Relaxed structures: Cmc21 K2S3(010) on Fm-3m MnSe(100)

1 cell of K2S3(010) on 2 of MnSe(100), with [100] along [01-1]; the film is strained by +4.9% and +4.0% in the plane and −3.0% along its normal. The learned potential PET-MAD placed the film on the substrate, for up to three pairs of terminations. DFT then relaxed up to 6 Å on each side of the interface, with the rest of the substrate held and the rest of the film rigid, and the same atoms of each slab alone.

The interface (16 K, 36 Mn, 24 S and 36 Se atoms), relaxed in r2SCAN+rVV10:
112
Lattice="0 7.63 0 -7.6391 0 0 0 0 56" pbc="T T F"
Se -5.731 1.881 7.054
Se -1.911 1.881 7.054
Se -5.731 5.695 7.055
Se -1.912 5.695 7.055
Mn -3.822 3.79 7.278
Mn -0.002 3.79 7.278
Mn -3.822 7.606 7.278
Mn -0.003 7.606 7.278
Mn -5.729 1.881 9.806
Mn -1.909 1.881 9.806
Mn -5.729 5.696 9.806
Mn -1.909 5.696 9.806
Se -3.82 3.786 9.915
Se 0 3.786 9.915
Se -3.82 7.6 9.915
Se 0 7.6 9.915
Se -5.729 1.88 12.621
Se -1.91 1.88 12.621
Mn -3.82 3.788 12.621
Mn 0 3.788 12.621
Se -5.729 5.695 12.621
Se -1.91 5.695 12.621
Mn -3.82 7.603 12.621
Mn 0 7.603 12.621
Mn -5.729 1.885 15.321
Mn -1.91 1.885 15.321
Se -3.82 3.792 15.321
Se 0 3.792 15.321
Mn -5.729 5.7 15.321
Mn -1.91 5.7 15.321
Se -3.82 7.607 15.321
Se 0 7.607 15.321
Se -5.729 1.889 18.02
Se -1.91 1.889 18.02
Mn -3.82 3.797 18.02
Mn 0 3.797 18.02
Se -5.729 5.704 18.02
Se -1.91 5.704 18.02
Mn -3.82 7.612 18.02
Mn 0 7.612 18.02
Mn -5.729 1.894 20.719
Mn -1.91 1.894 20.719
Se -3.82 3.801 20.719
Se 0 3.801 20.719
Mn -5.729 5.709 20.719
Mn -1.91 5.709 20.719
Se -3.82 7.616 20.719
Se 0 7.616 20.719
Se -5.729 1.898 23.418
Se -1.91 1.898 23.418
Mn -3.82 3.806 23.418
Mn 0 3.806 23.418
Se -5.729 5.713 23.418
Se -1.91 5.713 23.418
Mn -3.82 7.621 23.418
Mn 0 7.621 23.418
Mn -1.968 1.888 26.123
Se -7.633 3.787 26.059
Mn -5.687 5.703 26.146
Se -7.631 7.625 26.06
Se -3.826 3.8 26.209
Se -3.818 7.601 26.212
Mn -5.674 1.877 26.281
Mn -1.939 5.692 26.263
Mn -7.628 0.069 28.571
Mn -7.63 3.797 28.571
Se -1.953 1.906 28.79
Se -5.749 5.72 28.824
Se -1.769 5.724 29.011
Se -5.815 1.908 29.109
Mn -3.817 3.89 29.182
Mn -3.826 7.573 29.18
K -1.356 1.897 31.729
K -6.994 5.714 31.711
S -3.928 4.02 31.837
S -3.931 7.409 31.837
S -2.874 5.715 32.475
S -6.534 1.895 33.517
S -0.032 0.203 34.037
S -0.029 3.589 34.036
K -3.277 1.901 34.395
K -5.157 5.715 34.794
K -1.347 5.699 36.156
K -6.882 1.895 36.523
S -3.894 0.206 37.051
S -3.962 3.572 37.072
S -2.757 1.905 37.501
S -6.577 5.719 38.279
S -0.078 4.023 38.723
S -0.138 7.387 38.714
K -3.062 5.715 39.257
K -5.186 1.884 39.636
K -1.365 1.883 40.931
K -6.882 5.71 41.312
S -3.894 4.021 41.841
S -3.962 7.387 41.861
S -2.757 5.72 42.291
S -6.577 1.904 43.068
S -0.078 0.208 43.513
S -0.138 3.572 43.504
K -3.062 1.899 44.047
K -5.186 5.699 44.426
K -1.284 5.717 45.652
K -6.983 1.898 46.056
S -3.914 0.21 46.686
S -3.907 3.592 46.687
S -2.749 1.897 47.131
S -6.527 5.72 47.855
S -0.061 4.047 48.285
S -0.064 7.39 48.299
K -2.758 5.717 48.761
K -5.421 1.902 48.951

The strained slab of Cmc21 K2S3(010) alone (16 K and 24 S atoms), relaxed in r2SCAN+rVV10:
40
Lattice="0 7.63 0 -7.6391 0 0 0 0 30.72" pbc="T T F"
K -1.58 1.904 6.694
K -6.553 5.718 6.852
S -3.875 4.051 7.353
S -3.876 7.39 7.351
S -2.679 5.721 7.768
S -6.526 1.9 8.532
S -0.073 0.216 8.959
S -0.07 3.588 8.959
K -3.148 1.907 9.574
K -5.085 5.721 9.952
K -1.342 5.706 11.165
K -6.877 1.898 11.598
S -3.888 0.209 12.127
S -3.957 3.575 12.147
S -2.751 1.908 12.577
S -6.572 5.723 13.354
S -0.073 4.026 13.799
S -0.133 7.39 13.79
K -3.057 5.718 14.333
K -5.181 1.887 14.712
K -1.36 1.886 16.007
K -6.877 5.713 16.388
S -3.888 4.024 16.917
S -3.957 7.39 16.937
S -2.751 5.723 17.367
S -6.572 1.908 18.144
S -0.073 0.211 18.588
S -0.133 3.575 18.58
K -3.057 1.903 19.122
K -5.181 5.702 19.502
K -1.279 5.72 20.727
K -6.978 1.901 21.132
S -3.908 0.213 21.762
S -3.902 3.595 21.763
S -2.743 1.901 22.207
S -6.522 5.724 22.931
S -0.056 4.051 23.36
S -0.059 7.393 23.375
K -2.753 5.721 23.837
K -5.416 1.905 24.026

The interface (16 K, 36 Mn, 24 S and 36 Se atoms), relaxed in r2SCAN+rVV10:
112
Lattice="0 7.63 0 -7.6391 0 0 0 0 56" pbc="T T F"
Se -5.731 1.881 6.662
Se -1.911 1.881 6.662
Se -5.731 5.695 6.663
Se -1.912 5.695 6.663
Mn -3.822 3.79 6.886
Mn -0.002 3.79 6.886
Mn -3.822 7.606 6.886
Mn -0.003 7.606 6.886
Mn -5.729 1.881 9.414
Mn -1.909 1.881 9.414
Mn -5.729 5.696 9.415
Mn -1.909 5.696 9.415
Se -3.82 3.786 9.522
Se 0 3.786 9.522
Se -3.82 7.6 9.523
Se 0 7.6 9.523
Se -5.729 1.88 12.229
Se -1.91 1.88 12.229
Mn -3.82 3.788 12.229
Mn 0 3.788 12.229
Se -5.729 5.695 12.229
Se -1.91 5.695 12.229
Mn -3.82 7.603 12.229
Mn 0 7.603 12.229
Mn -5.729 1.885 14.929
Mn -1.91 1.885 14.929
Se -3.82 3.792 14.929
Se 0 3.792 14.929
Mn -5.729 5.7 14.929
Mn -1.91 5.7 14.929
Se -3.82 7.607 14.929
Se 0 7.607 14.929
Se -5.729 1.889 17.628
Se -1.91 1.889 17.628
Mn -3.82 3.797 17.628
Mn 0 3.797 17.628
Se -5.729 5.704 17.628
Se -1.91 5.704 17.628
Mn -3.82 7.612 17.628
Mn 0 7.612 17.628
Mn -5.729 1.894 20.327
Mn -1.91 1.894 20.327
Se -3.82 3.801 20.327
Se 0 3.801 20.327
Mn -5.729 5.709 20.327
Mn -1.91 5.709 20.327
Se -3.82 7.616 20.327
Se 0 7.616 20.327
Se -5.729 1.898 23.026
Se -1.91 1.898 23.026
Mn -3.82 3.806 23.026
Mn 0 3.806 23.026
Se -5.729 5.713 23.026
Se -1.91 5.713 23.026
Mn -3.82 7.621 23.026
Mn 0 7.621 23.026
Se -3.8 3.828 25.667
Se -3.799 7.582 25.664
Mn -5.754 1.881 25.762
Mn -1.886 1.88 25.806
Se -0.011 3.812 25.823
Mn -5.757 5.697 25.823
Mn -1.876 5.697 25.847
Se -0.011 7.59 25.818
Mn -3.814 0.011 28.203
Mn -3.813 3.861 28.202
Se -5.655 1.91 28.364
Se -1.984 1.909 28.501
Mn -7.633 0.029 28.633
Mn -7.633 3.815 28.627
Se -5.66 5.729 28.575
Se -1.963 5.726 28.73
S -7.604 0.21 31.249
S -7.61 3.607 31.243
S -6.437 1.911 31.499
K -2.792 1.913 31.655
K -5.251 5.721 31.849
K -1.3 5.725 33.573
K -6.9 1.912 34.278
S -3.911 0.23 34.393
S -3.898 3.624 34.382
S -2.767 1.924 34.864
S -6.582 5.749 35.769
S -0.085 4.049 36.234
S -0.145 7.414 36.225
K -3.069 5.741 36.768
K -5.193 1.91 37.147
K -1.372 1.91 38.442
K -6.889 5.737 38.823
S -3.901 4.048 39.352
S -3.969 7.414 39.372
S -2.764 5.747 39.802
S -6.584 1.931 40.58
S -0.085 0.234 41.024
S -0.145 3.599 41.015
K -3.069 1.926 41.558
K -5.193 5.725 41.937
K -1.372 5.725 43.232
K -6.889 1.922 43.613
S -3.901 0.233 44.142
S -3.969 3.599 44.162
S -2.765 1.934 44.587
S -6.596 5.733 45.43
S -0.101 4.047 45.918
S -0.09 7.429 45.925
K -3.023 5.731 46.304
K -5.233 1.915 46.629
K -1.776 1.907 47.793
K -6.647 5.728 48.542
S -3.951 4.024 48.776
S -3.971 7.442 48.774
S -2.917 5.741 49.338

The strained slab of Cmc21 K2S3(010) alone (16 K and 24 S atoms), relaxed in r2SCAN+rVV10:
40
Lattice="0 7.63 0 -7.6391 0 0 0 0 32" pbc="T T F"
S -6.841 1.917 6.796
S -0.169 0.195 7.484
S -0.174 3.636 7.485
K -2.81 1.914 7.625
K -5.559 5.727 8.319
K -1.396 5.729 9.531
K -6.798 1.916 9.858
S -3.921 0.238 10.284
S -3.911 3.606 10.284
S -2.76 1.919 10.757
S -6.578 5.75 11.599
S -0.081 4.05 12.046
S -0.14 7.415 12.037
K -3.065 5.742 12.58
K -5.188 1.911 12.959
K -1.367 1.91 14.254
K -6.884 5.737 14.635
S -3.896 4.049 15.164
S -3.964 7.414 15.184
S -2.759 5.747 15.614
S -6.579 1.932 16.391
S -0.081 0.235 16.835
S -0.14 3.599 16.827
K -3.065 1.927 17.369
K -5.188 5.726 17.749
K -1.367 5.725 19.043
K -6.884 1.922 19.425
S -3.896 0.234 19.953
S -3.964 3.599 19.974
S -2.761 1.935 20.399
S -6.591 5.734 21.241
S -0.097 4.048 21.73
S -0.085 7.429 21.737
K -3.018 5.732 22.116
K -5.229 1.916 22.441
K -1.771 1.908 23.605
K -6.642 5.729 24.353
S -3.947 4.025 24.588
S -3.966 7.443 24.586
S -2.913 5.742 25.15
